Relaxed structures from a DFT study of these cases:
- an O vacancy with added H near the interface of amorphous SiO2 on amorphous InGaZnO4 (model 2)
- an O vacancy near the interface of amorphous SiO2 on amorphous InGaZnO4 (model 2)

They can include metastable forms and reference structures, such as a clean host or a free molecule. Learned potentials proposed many of the starting structures, and made any amorphous part.

A periodic cell (Ga20HIn20O149Si35Zn20, charge +3), relaxed in r2SCAN:
245
Lattice="11 0 0 0 11 0 0 0 26.7144" pbc="T T T"
O 4.763 3.084 0.031
O 1.28 7.003 0.035
O 6.953 1.339 0.227
O 3.509 9.05 0.192
Zn 8.957 0.93 0.261
Zn 10.514 3.299 0.489
O 7.26 3.866 0.602
O 6.713 6.9 0.751
O 9.591 10.077 0.791
O 6.742 9.487 0.89
Zn 5.717 0.135 0.973
Ga 2.509 10.536 1.251
Zn 2.887 7.646 1.409
Zn 0.234 6.029 1.52
Zn 2.218 2.667 1.609
H 10.088 10.25 1.622
O 9.361 2.244 1.735
O 4.034 6.143 1.747
O 1.252 9.195 1.74
O 0.749 4.086 1.806
O 9.294 5.943 1.836
O 4.155 0.082 1.917
O 1.55 0.939 2.167
In 5.776 6.733 2.612
In 8.055 9.511 2.565
Zn 10.638 1.09 2.726
In 7.902 3.455 2.681
O 1.442 6.771 2.89
O 3.08 3.387 3.123
O 3.454 8.726 3.252
O 9.569 10.594 3.319
In 2.984 5.432 3.424
O 6.42 2.282 3.482
O 7.442 7.78 3.518
O 6.945 5.215 3.571
Ga 1.564 8.534 3.621
Ga 4.572 10.156 3.644
O 6.473 10.516 3.604
Ga 8.762 6.195 3.664
Zn 4.563 2.504 3.918
In 0.347 3.813 3.856
O 9.327 4.222 4.155
Zn 1.93 0.863 4.267
O 0.271 1.872 4.428
O 3.878 0.675 4.496
O 4.567 6.402 4.476
O 1.071 10.048 4.606
Ga 6.972 0.986 4.661
O 10.003 7.03 4.674
O 1.651 4.815 5.2
Zn 9.943 10.907 5.193
Ga 5.88 5.183 5.268
O 8.604 1.381 5.407
Zn 6.878 8.576 5.396
O 4.962 9.23 5.444
O 4.578 3.797 5.499
O 1.911 7.796 5.488
Ga 3.805 7.775 5.637
O 8.357 9.663 6.086
Ga 2.849 3.721 6.227
In 0.266 6.441 6.192
O 6.632 6.746 6.188
O 6.143 1.041 6.348
In 9.177 3.22 6.262
O 7.176 4.21 6.283
O 2.499 1.875 6.39
Ga 1.183 9.532 6.439
In 4.172 0.304 6.576
O 0.03 0.013 6.846
O 9.639 5.213 7.025
Ga 7.898 5.807 7.187
O 4.006 6.773 7.155
O 2.803 9.842 7.244
Zn 6.28 2.821 7.336
Zn 7.873 0.409 7.36
Ga 0.92 1.508 7.41
O 10.968 3.05 7.354
O 10.975 8.396 7.426
Ga 9.15 8.904 7.573
O 8.136 2.285 8.04
O 2.894 4.197 7.974
Zn 5.668 7.066 8.146
O 1.038 6.123 8.217
O 8.436 7.353 8.204
Ga 2.918 6.038 8.445
O 4.425 0.66 8.64
Zn 10.982 4.5 8.682
O 8.415 10.129 8.777
Zn 3.335 2.525 8.896
O 6.944 5.556 8.89
O 5.552 8.78 8.926
O 5.479 3.089 9.021
O 1.669 1.455 9.087
In 3.66 9.689 9.186
Ga 0.659 7.882 9.274
O 2.567 7.776 9.566
Ga 8.579 2.686 9.792
O 4.274 5.918 9.776
Ga 8.704 6.257 9.77
O 9.365 4.443 10.04
Ga 5.635 4.656 9.95
O 0.48 9.626 10.041
O 9.957 1.53 10.115
Zn 9.797 10.596 10.108
O 10.325 7.112 10.254
In 6.985 9.006 10.391
In 5.261 1.396 10.5
Ga 0.674 1.998 10.514
O 3.72 2.772 10.822
O 0.97 3.843 10.778
O 7.35 2.167 11.09
O 7.851 7.154 11.131
O 3.506 10.581 11.062
Ga 3.703 7.107 11.201
O 6.072 10.676 11.324
O 8.69 9.766 11.558
Ga 2.65 3.927 11.674
O 5.969 4.77 11.73
In 1.575 10.138 11.735
Zn 10.54 4.697 11.922
O 5.315 7.931 11.861
O 0.923 1.13 12.089
O 2.99 5.68 12.215
In 9.654 7.974 12.26
O 2.702 8.271 12.312
In 7.563 0.4 12.539
Zn 6.97 3.418 12.683
O 10.767 6.321 12.842
In 6.699 6.44 12.782
In 4.355 9.661 12.836
Zn 1.442 7.066 13.219
O 0.307 9.085 13.28
O 2.526 3.43 13.425
O 6.137 1.903 13.473
O 8.103 4.785 13.508
O 10.332 3.495 13.585
O 9.025 0.766 13.824
O 8.16 7.612 13.809
O 2.447 10.503 13.794
In 0.901 2.102 13.913
O 5.67 10.533 14.152
In 3.443 5.063 14.28
O 5.257 6.224 14.377
Si 1.137 9.865 14.48
Si 9.18 4.136 14.572
Si 5.603 1.043 14.762
O 0.173 0.084 14.987
Si 9.528 0.009 15.134
O 2.16 6.506 15.078
O 4.13 1.523 15.233
Si 8.159 8.13 15.349
O 8.943 9.529 15.299
O 8.294 3.054 15.391
O 4.016 8.249 15.575
O 1.618 2.47 15.743
Si 5.282 7.236 15.686
O 1.425 8.915 15.741
O 9.854 5.041 15.752
O 6.588 8.144 15.77
O 6.601 1.198 16.035
Si 2.518 7.775 16.053
Si 3.141 2.401 16.153
O 3.858 3.972 16.15
O 9.194 0.818 16.477
Si 7.996 1.895 16.476
O 8.875 7.266 16.487
O 5.052 6.221 16.925
Si 9.391 5.863 17.08
Si 4.635 4.742 17.419
O 2.558 7.532 17.631
O 3.154 1.937 17.685
O 5.916 3.898 17.825
O 8.216 5.109 17.901
O 8.003 2.46 17.981
O 10.549 6.186 18.161
O 0.742 0.76 18.441
Si 7.394 3.853 18.492
O 3.628 4.814 18.653
Si 2.013 1.753 18.809
Si 2.581 7.909 19.207
O 1.379 3.161 19.287
O 9.864 9.762 19.3
O 2.985 9.445 19.487
Si 10.854 0.038 19.602
Si 10.85 6.54 19.72
O 1.137 7.508 19.79
O 2.89 1.075 19.996
O 3.662 7.027 20.007
O 7.339 3.833 20.101
Si 3.779 5.433 20.151
O 9.912 1.113 20.4
O 0.093 5.134 20.511
O 9.69 7.407 20.469
Si 9.29 8.965 20.635
Si 2.559 10.596 20.55
Si 1.235 3.991 20.663
O 0.96 10.509 20.681
O 5.217 5.176 20.771
O 2.623 4.744 21.037
O 7.7 9.012 21.027
Si 6.487 4.404 21.347
Si 9.387 0.556 21.833
O 0.963 2.9 21.839
O 9.816 9.946 21.886
O 7.767 0.5 21.987
O 3.214 10.476 22.002
O 7.38 5.451 22.168
O 5.94 3.216 22.307
Si 7.252 9.967 22.284
O 5.666 9.815 22.417
O 10.038 1.474 22.995
Si 4.406 10.58 23.052
Si 0.452 2.233 23.193
O 9.614 4.92 23.424
O 8.831 7.329 23.393
O 4.895 1.067 23.452
Si 8.246 5.814 23.459
Si 5.358 2.59 23.647
O 7.861 9.667 23.79
O 1.4 1.18 24.029
O 4.005 3.34 24.232
O 0.438 3.393 24.331
O 0.94 5.94 24.387
Si 8.893 8.583 24.394
O 3.86 9.884 24.41
Si 10.761 4.83 24.521
O 6.487 2.756 24.828
O 7.45 5.563 24.824
O 10.377 9.053 24.775
O 3.162 7.338 24.935
Si 4.007 8.651 25.417
Si 2.075 6.28 25.481
O 5.593 8.303 25.475
Si 1.218 1.226 25.639
Si 3.502 3.467 25.747
O 8.239 8.103 25.862
O 2.799 4.902 26.001
O 10.178 4.864 26.073
O 10.741 1.61 26.223
O 2.349 2.347 26.267
O 1.624 10.789 26.276
Si 6.373 2.808 26.437
In 0.324 9.059 26.529
Si 6.769 8.237 26.55
In 8.247 5.657 26.678

A periodic cell (Ga20HIn20O149Si35Zn20, charge +3), relaxed in r2SCAN:
245
Lattice="11 0 0 0 11 0 0 0 26.7144" pbc="T T T"
O 4.672 3.067 0.017
Zn 8.839 1.394 0.081
O 1.319 6.993 0.051
O 6.927 1.411 0.224
O 3.482 9.054 0.178
Zn 10.619 3.439 0.54
O 7.154 3.921 0.576
O 6.756 7.031 0.85
O 7.063 9.642 0.865
Ga 2.627 10.558 1.196
Zn 2.886 7.636 1.404
Zn 6.039 0.24 1.461
O 9.963 8.342 1.479
Zn 2.284 2.712 1.62
O 9.422 2.353 1.7
O 4.02 6.132 1.731
Zn 0.06 6.166 1.667
O 1.43 9.232 1.807
O 0.831 4.17 1.887
O 9.152 5.583 1.931
O 4.262 10.974 1.952
O 1.65 0.96 2.09
H 10.598 8.703 2.124
Zn 10.727 0.983 2.475
In 7.924 3.512 2.637
In 8.258 9.274 2.598
In 5.736 6.697 2.659
O 1.429 6.807 2.9
O 3.217 3.367 3.105
O 9.515 10.711 3.182
O 6.493 2.171 3.352
In 2.92 5.389 3.37
O 3.563 8.607 3.386
O 6.532 10.469 3.501
O 6.877 5.147 3.623
O 7.413 7.691 3.605
Ga 1.665 8.54 3.661
Ga 4.621 10.105 3.683
Ga 8.681 6.099 3.753
Zn 4.664 2.471 3.94
In 0.266 3.75 3.879
Zn 1.989 0.869 4.221
O 0.271 1.77 4.281
O 9.275 4.154 4.265
O 3.917 0.649 4.488
O 4.519 6.305 4.495
Ga 7.061 0.916 4.601
O 10.01 6.956 4.621
O 1.09 10.055 4.595
Zn 10.101 0.077 5.041
O 1.635 4.762 5.16
Ga 5.842 5.141 5.317
O 8.634 1.356 5.441
O 1.907 7.794 5.508
Zn 6.884 8.539 5.455
O 5 9.223 5.489
O 4.609 3.7 5.556
Ga 3.82 7.752 5.593
O 8.357 9.636 6.049
Ga 2.841 3.685 6.199
In 0.26 6.434 6.183
O 6.601 6.714 6.215
O 6.17 1.018 6.275
O 2.473 1.847 6.342
In 9.135 3.221 6.318
O 7.159 4.202 6.334
Ga 1.176 9.543 6.442
In 4.198 0.289 6.564
O 0.023 0.025 6.819
O 9.628 5.228 7.053
O 3.999 6.784 7.146
Ga 7.877 5.802 7.224
O 2.792 9.868 7.245
Zn 7.925 0.397 7.294
Zn 6.247 2.767 7.323
O 10.972 3.05 7.332
Ga 0.925 1.503 7.41
O 10.973 8.394 7.415
Ga 9.151 8.907 7.543
O 2.888 4.188 7.942
O 8.119 2.268 8.053
O 1.038 6.12 8.204
Zn 5.645 7.069 8.16
O 8.423 7.369 8.21
Ga 2.915 6.029 8.422
O 4.438 0.673 8.62
Zn 10.973 4.504 8.672
O 8.428 10.136 8.754
Zn 3.345 2.54 8.891
O 6.942 5.569 8.923
O 5.546 8.789 8.928
O 5.483 3.088 9.022
O 1.677 1.471 9.082
In 3.654 9.698 9.176
Ga 0.663 7.888 9.265
O 2.568 7.78 9.555
Ga 8.573 2.688 9.797
O 4.261 5.908 9.765
Ga 8.708 6.271 9.775
O 9.365 4.448 10.04
Ga 5.63 4.653 9.957
O 0.493 9.639 10.022
O 9.964 1.541 10.104
Zn 9.807 10.605 10.082
O 10.333 7.121 10.25
In 7.006 9.026 10.363
In 5.257 1.396 10.497
Ga 0.678 2.013 10.51
O 3.722 2.784 10.819
O 0.972 3.856 10.778
O 3.51 10.601 11.048
O 7.349 2.175 11.098
O 7.858 7.175 11.134
Ga 3.697 7.115 11.185
O 6.077 10.678 11.322
O 8.701 9.786 11.542
Ga 2.652 3.939 11.672
O 5.959 4.779 11.739
In 1.577 10.152 11.726
Zn 10.538 4.709 11.92
O 5.308 7.932 11.853
O 0.927 1.144 12.085
O 2.986 5.694 12.212
In 9.654 7.991 12.259
O 2.698 8.287 12.295
In 7.569 0.411 12.532
Zn 6.965 3.429 12.692
O 10.765 6.334 12.84
In 6.697 6.456 12.777
In 4.362 9.67 12.82
Zn 1.445 7.075 13.205
O 0.305 9.102 13.271
O 2.534 3.441 13.424
O 6.138 1.908 13.476
O 8.103 4.797 13.509
O 10.334 3.508 13.587
O 9.023 0.779 13.826
O 8.159 7.63 13.809
O 2.448 10.516 13.784
In 0.905 2.116 13.91
O 5.661 10.539 14.155
In 3.45 5.076 14.276
O 5.263 6.234 14.38
Si 1.138 9.879 14.471
Si 9.18 4.149 14.574
Si 5.603 1.049 14.765
O 0.175 0.097 14.984
Si 9.529 0.025 15.136
O 2.162 6.519 15.068
O 4.134 1.538 15.244
Si 8.161 8.145 15.349
O 8.944 9.545 15.304
O 8.291 3.069 15.395
O 4.018 8.26 15.573
O 1.619 2.481 15.742
Si 5.285 7.248 15.688
O 1.427 8.928 15.731
O 9.854 5.052 15.756
O 6.591 8.156 15.776
O 6.605 1.204 16.036
Si 2.519 7.787 16.042
Si 3.14 2.417 16.158
O 3.853 3.991 16.157
O 9.2 0.837 16.479
Si 7.996 1.909 16.48
O 8.881 7.281 16.486
O 5.054 6.236 16.93
Si 9.389 5.877 17.081
Si 4.634 4.758 17.424
O 2.554 7.54 17.621
O 3.149 1.961 17.693
O 5.912 3.909 17.831
O 8.209 5.125 17.897
O 7.999 2.475 17.986
O 10.54 6.197 18.171
O 0.736 0.789 18.454
Si 7.391 3.871 18.496
O 3.635 4.834 18.666
Si 2.012 1.776 18.821
Si 2.576 7.93 19.193
O 1.384 3.183 19.309
O 9.86 9.786 19.317
O 2.973 9.47 19.464
Si 10.85 0.063 19.613
Si 10.852 6.561 19.724
O 1.133 7.534 19.781
O 2.889 1.092 20.005
O 3.655 7.056 20.005
O 7.337 3.867 20.107
Si 3.786 5.465 20.159
O 9.906 1.137 20.414
O 0.105 5.161 20.525
O 9.701 7.428 20.487
Si 2.556 10.609 20.544
Si 1.245 4.018 20.682
Si 9.299 8.986 20.654
O 0.958 10.528 20.687
O 5.229 5.234 20.782
O 7.711 9.016 21.047
O 2.638 4.767 21.051
Si 6.498 4.456 21.355
Si 9.373 0.583 21.844
O 0.962 2.936 21.865
O 9.817 9.975 21.907
O 7.754 0.507 22
O 3.215 10.463 21.991
O 7.408 5.505 22.165
O 5.933 3.271 22.313
Si 7.253 9.968 22.299
O 5.668 9.802 22.42
O 9.996 1.532 23
Si 4.407 10.575 23.04
Si 0.423 2.269 23.208
O 4.894 1.073 23.403
O 9.632 4.941 23.421
O 8.931 7.36 23.431
Si 8.28 5.86 23.459
Si 5.323 2.602 23.62
O 7.856 9.666 23.806
O 1.333 1.176 24.036
O 3.945 3.313 24.2
O 0.429 3.421 24.36
O 0.953 5.982 24.392
Si 8.916 8.622 24.43
O 3.862 9.874 24.396
Si 10.769 4.874 24.531
O 6.426 2.783 24.824
O 7.459 5.593 24.807
O 10.326 9.227 24.916
O 3.241 7.314 24.965
Si 4.046 8.668 25.43
Si 2.104 6.29 25.487
Si 1.157 1.196 25.643
O 5.641 8.41 25.57
Si 3.429 3.438 25.71
O 8.26 8.058 25.856
O 2.768 4.881 25.986
O 10.165 4.923 26.076
O 10.682 1.624 26.243
O 2.275 2.338 26.25
O 1.558 10.771 26.297
Si 6.277 2.849 26.428
Si 6.849 8.349 26.611
In 0.372 8.949 26.611
In 8.194 5.694 26.686

A periodic cell (Ga20HIn20O149Si35Zn20, charge +3), relaxed in r2SCAN:
245
Lattice="11 0 0 0 11 0 0 0 26.7144" pbc="T T T"
O 4.712 3.088 0.01
O 1.206 6.981 0.009
O 6.897 1.327 0.198
O 3.55 9.038 0.191
Zn 8.919 0.936 0.259
Zn 10.567 3.271 0.469
O 7.212 3.846 0.594
O 6.661 6.815 0.682
Zn 5.658 0.044 0.769
O 6.67 9.418 0.833
O 9.604 10.259 1.066
Ga 2.494 10.518 1.175
Zn 2.73 7.583 1.277
Zn 0.238 5.967 1.481
O 9.383 2.29 1.695
Zn 2.242 2.566 1.651
O 3.952 6.198 1.703
O 4.15 0.066 1.835
O 0.811 4.049 1.818
O 9.306 5.937 1.773
O 1.356 9.115 1.757
O 1.516 0.845 2.14
In 8.093 9.538 2.431
Zn 10.51 0.791 2.543
In 5.744 6.681 2.542
In 7.872 3.379 2.66
O 1.4 6.741 2.896
O 3.223 3.313 3.075
In 2.934 5.34 3.34
O 7.504 7.732 3.352
O 8.869 0.071 3.547
O 6.508 2.11 3.504
O 6.896 5.162 3.513
Ga 4.545 10.249 3.501
Ga 8.685 6.132 3.552
Ga 1.517 8.499 3.636
O 3.463 8.754 3.635
O 6.386 10.255 3.72
In 0.251 3.663 3.816
Zn 4.667 2.434 4.005
O 9.298 4.295 4.115
Zn 1.893 0.842 4.332
O 0.154 1.707 4.275
O 4.546 6.347 4.384
O 3.857 0.621 4.514
Ga 7.279 0.808 4.579
O 9.937 7.098 4.613
O 0.867 9.998 4.572
H 9.488 7.908 4.984
O 1.572 4.75 5.12
Zn 10.021 0.032 5.196
Zn 6.915 8.655 5.17
Ga 5.838 5.185 5.258
Ga 3.728 7.79 5.443
O 4.564 3.77 5.507
O 1.796 7.764 5.476
O 8.68 1.424 5.721
O 8.672 9.253 5.784
O 5.077 9.071 5.866
O 6.647 6.772 6.103
O 2.381 1.874 6.244
Ga 2.805 3.688 6.178
O 6.244 0.982 6.27
O 7.12 4.245 6.289
In 0.307 6.371 6.252
In 9.143 3.346 6.407
In 4.348 0.11 6.548
Ga 1.121 9.521 6.451
O 0.047 0.025 6.886
O 9.566 5.368 6.94
O 3.951 6.742 6.99
O 2.758 9.85 7.2
Zn 6.224 2.8 7.284
Ga 7.786 5.855 7.27
Ga 0.916 1.546 7.403
O 10.98 3.125 7.415
O 10.954 8.342 7.433
Zn 7.968 0.627 7.451
Zn 5.558 7.745 7.498
Ga 9.111 8.856 7.522
O 2.849 4.179 7.924
O 8.094 2.461 8.143
O 1.087 6.099 8.251
O 8.267 7.425 8.298
Ga 3.005 6.039 8.39
O 4.424 0.659 8.582
O 8.455 10.201 8.598
Zn 3.369 2.538 8.872
Zn 0.249 4.422 8.885
O 5.415 3.107 8.977
O 7.228 5.272 8.986
O 5.45 8.834 8.979
O 1.7 1.459 9.058
In 3.537 9.753 9.183
Ga 0.68 7.863 9.262
O 2.593 7.778 9.535
O 4.261 5.855 9.77
Ga 8.739 6.195 9.796
Ga 8.634 2.754 9.868
Ga 5.702 4.691 9.893
O 0.508 9.628 10.001
Zn 9.79 10.566 10.017
O 9.98 1.512 10.08
O 9.518 4.423 10.166
O 10.321 7.128 10.227
In 5.298 1.383 10.445
In 6.902 8.874 10.428
Ga 0.709 1.945 10.51
O 3.7 2.655 10.831
O 1.042 3.803 10.761
O 7.367 2.149 11.094
O 3.468 10.595 11.065
Ga 3.72 7.084 11.154
O 7.868 7.081 11.167
O 6.06 10.647 11.298
O 8.669 9.718 11.452
Ga 2.733 3.906 11.657
O 5.949 4.738 11.711
In 1.549 10.105 11.745
O 5.332 7.904 11.843
Zn 10.562 4.654 11.953
O 0.899 1.096 12.095
O 3.015 5.666 12.208
In 9.647 7.947 12.246
O 2.714 8.249 12.28
In 7.576 0.366 12.482
Zn 6.932 3.385 12.681
O 10.788 6.304 12.822
In 6.703 6.382 12.798
In 4.348 9.656 12.801
Zn 1.466 7.038 13.191
O 0.296 9.062 13.274
O 2.534 3.415 13.408
O 6.152 1.848 13.468
O 8.087 4.737 13.523
O 10.328 3.453 13.592
O 9.007 0.69 13.809
O 8.161 7.588 13.808
O 2.437 10.471 13.794
In 0.921 2.079 13.907
O 5.646 10.482 14.15
In 3.442 5.044 14.278
O 5.253 6.207 14.378
Si 1.128 9.838 14.481
Si 9.17 4.087 14.579
Si 5.603 0.994 14.751
O 0.168 0.061 14.985
O 2.158 6.484 15.07
Si 9.523 10.966 15.131
O 4.133 1.498 15.218
O 8.968 9.479 15.323
O 8.285 3.005 15.397
Si 8.159 8.095 15.352
O 4.01 8.224 15.59
O 1.627 2.454 15.736
Si 5.281 7.218 15.689
O 1.414 8.886 15.74
O 9.851 4.992 15.754
O 6.588 8.125 15.77
O 6.591 1.144 16.033
Si 3.151 2.374 16.144
O 3.867 3.945 16.145
Si 2.51 7.748 16.051
O 9.187 0.778 16.472
Si 7.981 1.845 16.478
O 8.854 7.211 16.488
O 5.064 6.195 16.926
Si 9.385 5.816 17.079
Si 4.637 4.718 17.414
O 2.54 7.5 17.629
O 3.154 1.898 17.674
O 5.908 3.865 17.838
O 8.219 5.054 17.903
O 7.98 2.406 17.985
O 10.541 6.151 18.159
O 0.731 0.729 18.433
Si 7.388 3.808 18.496
O 3.616 4.798 18.637
Si 2.006 1.722 18.793
Si 2.561 7.885 19.203
O 1.375 3.136 19.259
O 9.854 9.724 19.299
O 2.966 9.422 19.481
Si 10.84 0.007 19.592
Si 10.84 6.51 19.716
O 1.116 7.49 19.788
O 2.876 1.049 19.989
O 3.638 7.005 20.009
O 7.34 3.802 20.107
Si 3.771 5.412 20.136
O 9.89 1.077 20.388
O 0.096 5.104 20.506
O 9.675 7.37 20.47
Si 2.542 10.572 20.545
Si 1.236 3.958 20.641
Si 9.279 8.93 20.634
O 5.219 5.171 20.737
O 0.944 10.488 20.68
O 2.627 4.704 21.024
O 7.688 8.978 21.025
Si 6.483 4.405 21.334
Si 9.376 0.522 21.826
O 0.963 2.852 21.803
O 9.803 9.911 21.887
O 7.758 0.467 21.991
O 3.193 10.45 21.999
O 7.371 5.472 22.141
O 5.919 3.234 22.304
Si 7.235 9.935 22.277
O 5.647 9.802 22.405
O 10.034 1.446 22.979
Si 4.391 10.574 23.039
Si 0.453 2.199 23.163
O 4.876 1.067 23.423
O 9.582 4.861 23.397
Si 8.246 5.802 23.436
O 8.886 7.301 23.416
Si 5.321 2.594 23.629
O 7.828 9.615 23.785
O 1.398 1.147 24.003
O 3.959 3.327 24.212
O 0.453 3.373 24.287
O 0.886 5.935 24.339
Si 8.883 8.566 24.408
O 3.862 9.893 24.416
Si 10.742 4.792 24.482
O 6.444 2.761 24.814
O 7.435 5.555 24.793
O 3.097 7.343 24.924
O 10.329 9.097 24.857
Si 2.003 6.279 25.446
O 5.559 8.231 25.409
Si 3.981 8.63 25.392
Si 1.194 1.194 25.609
Si 3.445 3.457 25.725
O 8.218 8.067 25.867
O 10.175 4.812 26.04
O 2.729 4.891 25.962
O 10.719 1.585 26.178
O 2.322 2.309 26.253
O 1.573 10.746 26.251
Si 6.319 2.803 26.421
Si 6.72 8.161 26.5
In 8.243 5.6 26.641
In 0.097 9.19 26.702

A periodic cell (Ga20HIn20O149Si35Zn20, charge +3), relaxed in r2SCAN:
245
Lattice="11 0 0 0 11 0 0 0 26.7144" pbc="T T T"
O 4.667 3.055 0.017
O 1.128 7.036 0.006
In 0.115 9.103 0.045
O 6.873 1.302 0.191
O 3.495 9.028 0.183
Zn 8.916 0.888 0.314
Zn 10.585 3.243 0.523
O 7.163 3.818 0.628
O 6.814 6.847 0.705
Zn 5.666 0.064 0.892
O 6.652 9.411 0.868
O 9.517 10.097 0.894
Ga 2.46 10.505 1.204
Zn 2.815 7.61 1.396
Zn 0.253 5.966 1.603
O 9.363 2.261 1.699
Zn 2.233 2.551 1.702
O 4.074 6.204 1.676
O 9.327 5.835 1.808
O 1.324 9.118 1.812
O 4.116 0.018 1.878
O 0.813 4.031 1.858
O 1.465 0.85 2.088
In 8.136 9.487 2.441
In 5.845 6.676 2.562
Zn 10.541 0.888 2.651
In 7.893 3.379 2.715
O 1.555 6.733 2.837
O 3.35 3.309 2.982
In 3.051 5.307 3.327
O 7.569 7.722 3.407
O 8.959 0.023 3.499
O 6.527 2.062 3.468
O 6.953 5.159 3.553
Ga 8.807 6.138 3.645
O 3.438 8.722 3.601
Ga 4.551 10.195 3.56
Ga 1.453 8.461 3.693
O 6.413 10.256 3.687
In 0.283 3.734 3.897
Zn 4.702 2.405 4.006
O 9.294 4.201 4.188
O 0.229 1.761 4.317
Zn 1.907 0.831 4.422
O 4.601 6.361 4.38
O 3.86 0.61 4.519
O 10.198 6.952 4.48
Ga 7.28 0.78 4.582
O 0.863 10.016 4.601
O 1.689 4.753 5.09
Zn 6.96 8.651 5.197
Zn 9.995 10.987 5.237
Ga 5.868 5.188 5.27
Ga 3.731 7.782 5.424
O 4.583 3.774 5.467
O 1.812 7.791 5.503
O 8.681 1.435 5.662
O 5.057 9.096 5.799
O 8.455 9.604 5.998
O 6.673 6.792 6.118
Ga 2.849 3.693 6.184
In 0.23 6.427 6.214
O 6.233 0.992 6.261
O 2.433 1.868 6.286
O 7.112 4.249 6.332
In 9.138 3.334 6.405
Ga 1.119 9.534 6.477
In 4.336 0.134 6.566
O 0.051 0.048 6.911
O 9.554 5.351 7.016
O 3.972 6.746 6.979
O 2.754 9.874 7.226
Zn 6.257 2.769 7.313
Ga 7.781 5.853 7.301
Zn 7.955 0.525 7.396
Ga 0.932 1.563 7.42
O 0 3.14 7.386
O 10.915 8.38 7.442
Zn 5.558 7.765 7.486
Ga 9.083 8.893 7.573
O 2.874 4.192 7.926
O 8.117 2.386 8.128
O 1.084 6.129 8.202
O 8.252 7.442 8.319
Ga 3.001 6.055 8.37
O 4.436 0.671 8.598
O 8.415 10.188 8.735
Zn 0.207 4.467 8.839
Zn 3.382 2.556 8.887
O 5.434 3.11 8.993
O 7.229 5.277 9.016
O 5.46 8.854 8.964
O 1.713 1.48 9.075
In 3.547 9.762 9.195
Ga 0.681 7.869 9.257
O 2.596 7.784 9.524
O 4.253 5.86 9.764
Ga 8.745 6.198 9.81
Ga 8.637 2.742 9.851
Ga 5.694 4.7 9.904
O 0.525 9.629 10.02
O 9.999 1.528 10.103
Zn 9.822 10.588 10.063
O 9.522 4.419 10.158
O 10.337 7.117 10.231
In 6.981 8.928 10.354
In 5.306 1.389 10.457
Ga 0.723 1.979 10.522
O 3.717 2.68 10.847
O 1.053 3.832 10.763
O 7.378 2.16 11.098
Ga 3.731 7.095 11.143
O 3.484 10.622 11.07
O 7.885 7.115 11.17
O 6.087 10.648 11.292
O 8.708 9.735 11.506
Ga 2.737 3.927 11.663
O 5.944 4.759 11.723
O 5.341 7.912 11.824
In 1.568 10.123 11.759
Zn 10.576 4.669 11.943
O 0.915 1.115 12.104
O 3.022 5.687 12.214
In 9.657 7.953 12.264
O 2.727 8.267 12.269
In 7.596 0.378 12.483
Zn 6.934 3.401 12.673
O 10.799 6.311 12.834
In 6.7 6.416 12.786
In 4.384 9.661 12.773
Zn 1.475 7.065 13.186
O 0.319 9.06 13.297
O 2.536 3.442 13.421
O 6.166 1.855 13.467
O 8.078 4.747 13.536
O 10.328 3.466 13.595
O 8.999 0.698 13.843
O 8.168 7.586 13.83
O 2.454 10.478 13.804
In 0.924 2.1 13.913
O 5.654 10.486 14.149
In 3.45 5.078 14.273
O 5.256 6.244 14.388
Si 1.146 9.851 14.496
Si 9.166 4.095 14.579
Si 5.613 0.998 14.744
O 0.178 0.073 14.993
O 2.166 6.512 15.084
Si 9.535 10.964 15.148
O 4.146 1.51 15.212
O 8.998 9.469 15.349
O 8.298 3.01 15.415
Si 8.164 8.098 15.368
O 4.017 8.247 15.638
O 1.637 2.46 15.746
Si 5.288 7.242 15.706
O 9.845 5 15.761
O 6.592 8.154 15.788
O 1.426 8.916 15.772
O 6.596 1.143 16.032
Si 3.166 2.388 16.133
O 3.882 3.96 16.139
Si 2.514 7.768 16.074
O 9.192 0.771 16.494
Si 7.987 1.841 16.48
O 8.827 7.205 16.52
O 5.078 6.208 16.939
Si 9.381 5.811 17.089
Si 4.644 4.729 17.411
O 3.177 1.913 17.669
O 2.528 7.511 17.657
O 5.91 3.878 17.852
O 8.245 5.036 17.949
O 7.969 2.392 17.994
O 10.552 6.157 18.157
O 0.747 0.717 18.389
Si 7.387 3.793 18.51
O 3.608 4.798 18.627
Si 2.012 1.723 18.763
O 1.353 3.124 19.237
Si 2.554 7.875 19.231
O 9.851 9.723 19.252
Si 10.835 0.011 19.532
O 2.965 9.407 19.542
Si 10.833 6.501 19.714
O 1.107 7.482 19.823
O 2.861 1.046 19.975
O 3.626 6.984 20.034
O 7.32 3.761 20.126
Si 3.752 5.388 20.133
O 9.873 1.079 20.318
O 0.074 5.09 20.505
O 9.656 7.373 20.453
Si 1.213 3.934 20.625
Si 9.252 8.932 20.568
Si 2.508 10.585 20.555
O 5.194 5.131 20.746
O 0.905 10.496 20.655
O 7.648 9.015 20.904
O 2.603 4.675 21.013
Si 6.441 4.343 21.345
Si 9.335 0.543 21.746
O 0.938 2.81 21.775
O 7.714 0.503 21.86
O 9.755 9.912 21.858
Si 7.137 9.991 22.112
O 3.08 10.511 22.051
O 7.317 5.394 22.187
O 5.55 9.884 22.225
O 5.858 3.172 22.306
O 9.987 1.432 22.927
Si 4.337 10.579 23.03
Si 0.418 2.171 23.139
O 8.788 7.314 23.317
O 9.578 4.888 23.399
Si 8.216 5.777 23.443
O 4.834 1.043 23.502
O 7.688 9.653 23.639
Si 5.273 2.583 23.664
H 10.774 9.415 23.902
O 1.309 1.085 24
O 3.912 3.334 24.23
O 0.44 3.354 24.245
Si 8.686 8.584 24.266
O 0.86 5.93 24.365
O 3.88 9.799 24.373
Si 10.73 4.765 24.49
O 10.236 9.145 24.665
O 6.406 2.783 24.831
O 7.467 5.612 24.84
O 3.08 7.299 24.951
Si 3.974 8.585 25.414
Si 1.964 6.27 25.493
O 5.548 8.176 25.463
Si 1.144 1.163 25.619
Si 3.395 3.436 25.749
O 8.21 8.217 25.779
O 10.168 4.745 26.037
O 2.659 4.867 26.015
O 10.675 1.574 26.171
O 2.282 2.267 26.231
O 1.504 10.686 26.232
Si 6.281 2.778 26.447
Si 6.745 8.182 26.52
In 8.263 5.501 26.696
